Relaxed structures: I4/mcm SrS2(001) on I-42m Cu2HgSiTe4(001)

1 cell of SrS2(001) on 1 of Cu2HgSiTe4(001), with [100] along [100]; the film is strained by +0.3% and +0.3% in the plane and −0.1% along its normal. The learned potential PET-MAD placed the film on the substrate, for up to three pairs of terminations. DFT then relaxed up to 6 Å on each side of the interface, with the rest of the substrate held and the rest of the film rigid, and the same atoms of each slab alone.

The interface (8 Cu, 4 Hg, 20 S, 4 Si, 10 Sr and 16 Te atoms), relaxed in r2SCAN+rVV10:
62
Lattice="6.1213 0 0 0 6.1213 0 0 0 56" pbc="T T F"
Cu 3.059 0.046 7.189
Te 4.968 1.529 7.217
Te 1.196 4.625 7.217
Hg 3.053 3.045 8.715
Si 6.12 6.12 8.88
Te 1.426 1.411 10.441
Te 4.687 4.707 10.433
Cu 3.061 0 11.786
Cu 0 3.061 11.786
Te 4.463 1.659 13.137
Te 1.659 4.463 13.137
Hg 0 0 14.734
Si 3.061 3.061 14.734
Te 1.659 1.659 16.332
Te 4.463 4.463 16.332
Cu 3.061 0 17.683
Cu 0 3.061 17.683
Te 4.719 1.402 19.033
Te 1.402 4.719 19.033
Si 0 0 20.631
Hg 3.061 3.061 20.631
Te 1.402 1.402 22.229
Te 4.719 4.719 22.229
Cu 3.061 0 23.579
Cu 0 3.061 23.579
Te 4.474 1.661 24.918
Te 1.608 4.503 24.94
Si 3.045 3.087 26.482
Hg 6.081 0.031 26.634
Te 1.946 1.522 28.11
Te 4.397 4.41 28.154
Cu 5.795 2.418 28.663
S 5.24 1.037 30.305
S 0.524 5.595 30.395
Sr 2.869 0.297 31.821
Sr 5.906 3.337 31.961
S 2.138 4.123 33.745
S 3.578 2.576 33.757
S 0.57 1.011 33.855
S 5.145 5.694 33.853
Sr 2.858 0.291 35.729
Sr 5.918 3.351 35.692
S 5.198 1.063 37.619
S 2.086 2.628 37.619
S 3.628 4.072 37.618
S 0.517 5.641 37.618
Sr 2.858 0.29 39.508
Sr 5.918 3.352 39.545
S 0.568 1.011 41.434
S 3.577 2.581 41.434
S 2.137 4.124 41.435
S 5.147 5.688 41.435
Sr 5.918 3.351 43.323
Sr 2.858 0.291 43.36
S 5.18 1.047 45.21
S 0.534 5.658 45.209
S 2.102 2.613 45.312
S 3.609 4.087 45.31
Sr 2.854 0.288 47.153
Sr 5.914 3.353 47.169
S 0.541 1.028 48.774
S 5.176 5.681 48.775

The strained slab of I4/mcm SrS2(001) alone (20 S and 10 Sr atoms), relaxed in r2SCAN+rVV10:
30
Lattice="6.1213 0 0 0 6.1213 0 0 0 32" pbc="T T F"
S 5.187 1.066 6.771
S 0.537 5.672 6.761
Sr 2.86 0.307 8.356
Sr 5.923 3.372 8.382
S 3.597 2.612 10.224
S 2.123 4.127 10.229
S 0.558 1.044 10.339
S 5.163 5.693 10.339
Sr 2.86 0.307 12.205
Sr 5.921 3.367 12.168
S 5.2 1.079 14.095
S 2.088 2.644 14.095
S 3.631 4.089 14.094
S 0.519 5.658 14.094
Sr 2.86 0.307 15.983
Sr 5.921 3.368 16.02
S 0.57 1.028 17.909
S 3.579 2.597 17.909
S 2.139 4.14 17.91
S 5.149 5.705 17.91
Sr 2.86 0.307 19.836
Sr 5.921 3.367 19.799
S 5.182 1.063 21.685
S 0.536 5.675 21.684
S 2.104 2.629 21.788
S 3.611 4.104 21.786
Sr 2.856 0.305 23.629
Sr 5.916 3.37 23.644
S 0.543 1.045 25.25
S 5.178 5.698 25.25
